Relaxed crystal structures

MgH2 (Pbcn), relaxed in PBEsol:
{"group": "Pbcn", "cell": {"a": 4.474, "b": 5.394, "c": 4.895}, "sites": [["Mg", "4c", 0, 0.3304, 0.25], ["H", "8d", 0.2701, 0.1061, 0.0789]]}
